Relaxed surfaces of SrNi2Al3 (Cmcm)

Miller indices refer to the conventional cell with roughly a = 10.5 Å, b = 7.8 Å, c = 5.2 Å. A slab's termination, or an adsorbate's site, needn't be the most stable one. Unless it was free, the lattice is the bulk crystal's, which may come from another functional.

A (110) slab (12 Al, 8 Ni and 4 Sr atoms), relaxed in r2SCAN with the first 8 atoms held:
24
Lattice="5.1353 0 0 0 6.4951 0 0 0 27.0185" pbc="T T F"
Al 1.284 3.104 11.386
Al 1.284 5.774 11.35
Ni 0 1.216 12.149
Ni 2.568 1.216 12.149
Sr 3.851 4.474 13.104
Al 1.284 0.021 13.915
Al 3.851 1.034 14.178
Sr 1.284 3.076 14.989
Al 1.284 4.759 7.838
Al 3.851 5.426 7.969
Sr 1.284 1.391 8.568
Ni 0 4.427 9.79
Ni 2.568 4.427 9.79
Al 3.851 2.536 10.501
Al 3.851 6.393 10.505
Ni 0.014 6.34 15.936
Ni 2.554 6.34 15.936
Al 3.851 1.728 16.749
Al 3.851 4.475 16.699
Al 1.284 1.181 17.634
Al 1.284 5.01 17.628
Ni 2.586 3.107 18.194
Ni 5.117 3.107 18.194
Sr 3.851 6.311 19.372

A (110) slab (24 Al, 16 Ni and 8 Sr atoms), relaxed in r2SCAN with the first 16 atoms held:
48
Lattice="5.1353 0 0 0 12.9902 0 0 0 27.8296" pbc="T T F"
Ni 0 1.216 12.149
Ni 2.568 1.216 12.149
Ni 0 7.711 12.149
Ni 2.568 7.711 12.149
Sr 3.851 4.474 13.104
Sr 3.851 10.969 13.104
Al 1.284 0.021 13.915
Al 1.284 6.516 13.915
Al 3.851 1.034 14.178
Al 3.851 7.529 14.178
Sr 1.284 3.076 14.989
Sr 1.284 9.571 14.989
Ni 0 6.334 15.944
Ni 2.568 6.334 15.944
Ni 0 12.829 15.944
Ni 2.568 12.829 15.944
Al 1.284 11.281 7.86
Al 3.851 11.96 7.972
Al 3.851 5.09 8.108
Sr 1.284 1.575 8.511
Sr 1.284 7.645 8.59
Ni 2.571 10.927 9.795
Ni 5.132 10.927 9.795
Ni 0.052 4.442 9.865
Ni 2.515 4.442 9.865
Al 3.851 2.558 10.48
Al 3.851 6.405 10.488
Al 3.851 9.029 10.476
Al 3.851 12.91 10.488
Al 1.284 5.85 11.339
Al 1.284 12.335 11.288
Al 1.284 3.052 11.419
Al 1.284 9.59 11.391
Al 3.851 8.208 16.744
Al 3.851 10.986 16.668
Al 3.851 1.702 16.781
Al 3.851 4.486 16.754
Al 1.284 7.65 17.585
Al 1.284 11.496 17.615
Al 1.284 1.155 17.683
Al 1.284 5.001 17.658
Ni 2.588 3.092 18.204
Ni 5.115 3.092 18.204
Ni 2.616 9.609 18.232
Ni 5.087 9.609 18.232
Sr 3.851 12.65 19.413
Sr 3.851 6.417 19.48
Al 1.284 8.96 19.994

A (100) slab (12 Al, 8 Ni and 4 Sr atoms), relaxed in r2SCAN with the first 12 atoms held:
24
Lattice="5.1353 0 0 0 7.7366 0 0 0 23.8031" pbc="T T F"
Ni 0 3.868 9.732
Ni 2.568 3.868 9.732
Al 1.284 1.738 9.823
Al 3.851 5.998 9.823
Al 3.851 2.13 10.794
Al 1.284 5.606 10.794
Ni 0 0 10.886
Ni 2.568 0 10.886
Al 3.851 0.512 12.918
Sr 1.284 2.695 12.918
Sr 3.851 5.042 12.918
Al 1.284 7.224 12.918
Sr 3.851 1.281 7.695
Al 1.284 3.28 7.682
Al 3.851 4.457 7.682
Sr 1.284 6.455 7.695
Ni 0 0 14.897
Ni 2.568 0 14.897
Al 3.851 1.967 15.306
Al 1.284 5.77 15.306
Ni 0 3.868 15.691
Ni 2.568 3.868 15.691
Al 1.284 1.8 15.949
Al 3.851 5.936 15.949

A (530) slab (42 Al, 28 Ni and 14 Sr atoms), relaxed in r2SCAN with the first 36 atoms held:
84
Lattice="5.1353 0 0 0 24.8816 0 0 0 28.7054" pbc="T T F"
Al 1.284 0.566 12.51
Al 3.851 3.956 12.499
Al 1.284 15.541 12.567
Sr 1.284 11.941 12.748
Ni 0 23.428 12.778
Ni 2.568 23.428 12.778
Ni 0 8.569 12.864
Ni 2.568 8.569 12.864
Sr 3.851 20.055 12.894
Al 1.284 3.16 13.143
Al 3.851 6.549 13.132
Al 3.851 16.456 13.075
Al 1.284 6.855 14.133
Al 3.851 10.245 14.121
Al 1.284 21.83 14.189
Ni 0 4.836 14.401
Ni 2.568 4.836 14.401
Sr 1.284 18.231 14.37
Sr 3.851 1.463 14.516
Ni 0 14.858 14.486
Ni 2.568 14.858 14.486
Al 3.851 22.745 14.697
Al 1.284 9.449 14.765
Al 3.851 12.838 14.754
Al 3.851 16.534 15.743
Al 1.284 3.238 15.812
Al 1.284 13.144 15.755
Ni 0 11.125 16.023
Ni 2.568 11.125 16.023
Sr 1.284 24.52 15.993
Sr 3.851 7.752 16.138
Ni 0 21.147 16.108
Ni 2.568 21.147 16.108
Al 3.851 4.153 16.32
Al 1.284 15.738 16.388
Al 3.851 19.128 16.376
Al 1.284 21.626 7.836
Sr 1.284 18.193 7.866
Al 3.851 22.23 8.139
Al 3.851 16.403 9.209
Sr 1.284 24.501 9.328
Al 1.284 3.053 9.49
Ni 0.013 20.861 9.682
Ni 2.554 20.861 9.682
Al 3.851 3.67 9.792
Al 1.284 15.584 9.908
Al 3.851 18.882 9.901
Al 3.851 22.577 10.844
Sr 3.851 13.744 10.942
Sr 1.284 5.898 10.984
Al 1.284 9.319 11.047
Al 1.284 19.196 10.975
Ni 2.575 17.216 11.223
Ni 5.128 17.216 11.223
Ni 0.001 2.249 11.301
Ni 2.567 2.249 11.301
Al 3.851 10.128 11.42
Al 3.851 0.244 11.51
Al 1.284 21.84 11.493
Al 1.284 19.438 17.407
Al 3.851 22.753 17.366
Al 1.284 9.787 17.53
Ni 2.569 17.444 17.486
Ni 5.134 17.444 17.486
Ni 0.011 2.516 17.703
Ni 2.557 2.516 17.703
Sr 1.284 5.923 17.672
Sr 3.851 14.028 17.841
Al 3.851 0.529 18.006
Al 3.851 10.348 17.954
Al 1.284 22.007 18.081
Al 1.284 0.794 19.035
Al 3.851 4.11 18.992
Ni 2.576 8.581 19.054
Ni 5.127 8.581 19.054
Ni 2.593 23.712 19.117
Ni 5.11 23.712 19.117
Sr 3.851 20.231 19.425
Al 1.284 3.327 19.667
Al 3.851 6.832 19.922
Al 1.284 7.158 20.541
Ni 0.038 5.054 20.687
Ni 2.529 5.054 20.687
Sr 3.851 1.61 21.062

A (310) slab (24 Al, 16 Ni and 8 Sr atoms), relaxed in r2SCAN with the first 17 atoms held:
48
Lattice="5.1353 0 0 0 12.7238 0 0 0 28.1316" pbc="T T F"
Al 1.284 4.994 11.918
Sr 1.284 10.265 11.877
Al 1.284 1.068 12.619
Al 3.851 8.274 12.772
Al 1.284 7.34 13.192
Al 3.851 1.823 13.344
Al 3.851 10.621 14.045
Sr 3.851 5.35 14.087
Ni 0 12.642 14.301
Ni 2.568 12.642 14.301
Ni 0 8.64 14.835
Ni 2.568 8.64 14.835
Sr 1.284 3.209 15.049
Al 1.284 10.661 15.091
Al 1.284 6.735 15.792
Al 3.851 1.218 15.944
Al 1.284 0.284 16.364
Al 3.851 11.97 7.759
Ni 2.602 1.31 8.162
Ni 5.101 1.31 8.162
Al 1.284 12.114 8.45
Sr 1.284 4.73 8.614
Ni 2.571 10.214 8.866
Ni 5.132 10.214 8.866
Al 1.284 8.239 9.468
Al 3.851 2.734 9.573
Al 1.284 1.793 10.043
Al 3.851 8.632 10.019
Sr 3.851 12.447 10.837
Al 3.851 4.994 10.865
Ni 0.027 6.968 11.145
Ni 2.541 6.968 11.145
Ni 2.579 3 11.696
Ni 5.124 3 11.696
Al 3.851 7.52 16.563
Al 3.851 3.554 17.164
Sr 3.851 10.95 17.191
Ni 0.006 5.541 17.41
Ni 2.562 5.541 17.41
Ni 0.002 1.588 17.974
Ni 2.565 1.588 17.974
Al 1.284 3.581 18.246
Sr 1.284 8.811 18.583
Al 1.284 12.431 18.991
Al 3.851 6.766 19.108
Al 3.851 0.379 19.53
Al 1.284 5.793 19.563
Sr 3.851 3.713 20.402

A (110) slab (24 Al, 16 Ni and 8 Sr atoms), relaxed in r2SCAN:
48
Lattice="5.1353 0 0 0 12.9902 0 0 0 28.093" pbc="T T F"
Al 1.284 11.2 7.835
Al 3.851 11.876 7.945
Sr 1.284 1.464 8.552
Sr 1.284 7.663 8.692
Ni 2.569 10.896 9.784
Ni 5.134 10.896 9.784
Ni 0.019 4.475 9.927
Ni 2.548 4.475 9.927
Al 3.851 2.556 10.45
Al 3.851 6.395 10.469
Al 3.851 9.014 10.507
Al 3.851 12.885 10.464
Al 1.284 12.31 11.268
Al 1.284 3.075 11.388
Al 1.284 5.849 11.377
Al 1.284 9.588 11.425
Ni 2.575 1.197 12.11
Ni 5.128 1.197 12.11
Ni 2.58 7.725 12.2
Ni 5.123 7.725 12.2
Sr 3.851 4.487 13.076
Sr 3.851 10.978 13.082
Al 1.284 0.018 13.866
Al 1.284 6.517 13.96
Al 3.851 1.033 14.133
Al 3.851 7.531 14.227
Sr 1.284 3.063 15.017
Sr 1.284 9.562 15.011
Ni 0.012 12.815 15.893
Ni 2.556 12.815 15.893
Ni 0.008 6.353 15.983
Ni 2.56 6.353 15.983
Al 3.851 1.701 16.716
Al 3.851 4.475 16.705
Al 3.851 10.952 16.668
Al 3.851 8.23 16.824
Al 1.284 1.155 17.624
Al 1.284 4.994 17.643
Al 1.284 7.655 17.629
Al 1.284 11.526 17.586
Ni 2.587 3.075 18.166
Ni 5.116 3.075 18.166
Ni 0.002 9.644 18.309
Ni 2.566 9.644 18.309
Sr 3.851 12.877 19.401
Sr 3.851 6.085 19.541
Al 1.284 8.664 20.148
Al 3.851 9.34 20.258

A (100) slab (24 Al, 16 Ni and 8 Sr atoms), relaxed in r2SCAN:
48
Lattice="5.1353 0 0 0 15.4731 0 0 0 25.8351" pbc="T T F"
Sr 1.284 4.791 7.724
Sr 3.851 8.729 7.738
Al 1.284 11.238 7.726
Al 3.851 11.968 7.763
Al 3.851 6.015 9.799
Al 1.284 9.573 9.812
Ni 2.571 11.723 9.767
Ni 5.132 11.723 9.767
Al 3.851 13.856 9.805
Al 1.284 1.844 9.857
Ni 0 3.94 10.126
Ni 2.568 3.94 10.126
Al 3.851 1.998 10.445
Al 1.284 13.526 10.593
Al 1.284 5.836 10.79
Al 3.851 9.996 10.782
Ni 0.01 0.068 10.942
Ni 2.558 0.068 10.942
Ni 2.597 7.876 10.89
Ni 5.106 7.876 10.89
Al 3.851 0.544 12.918
Sr 1.284 2.751 12.918
Sr 3.851 5.22 12.918
Al 1.284 7.421 12.918
Al 3.851 8.425 12.918
Sr 1.284 10.606 12.918
Sr 3.851 12.861 12.918
Al 1.284 14.945 12.918
Ni 0.01 0.068 14.893
Ni 2.558 0.068 14.893
Ni 2.597 7.876 14.945
Ni 5.106 7.876 14.945
Al 1.284 5.836 15.045
Al 3.851 9.996 15.053
Al 1.284 13.526 15.242
Al 3.851 1.998 15.39
Ni 0 3.94 15.709
Ni 2.568 3.94 15.709
Al 1.284 1.844 15.978
Al 3.851 6.015 16.037
Al 1.284 9.573 16.023
Al 3.851 13.856 16.03
Ni 2.571 11.723 16.068
Ni 5.132 11.723 16.068
Sr 1.284 4.791 18.112
Sr 3.851 8.729 18.097
Al 1.284 11.238 18.109
Al 3.851 11.968 18.072
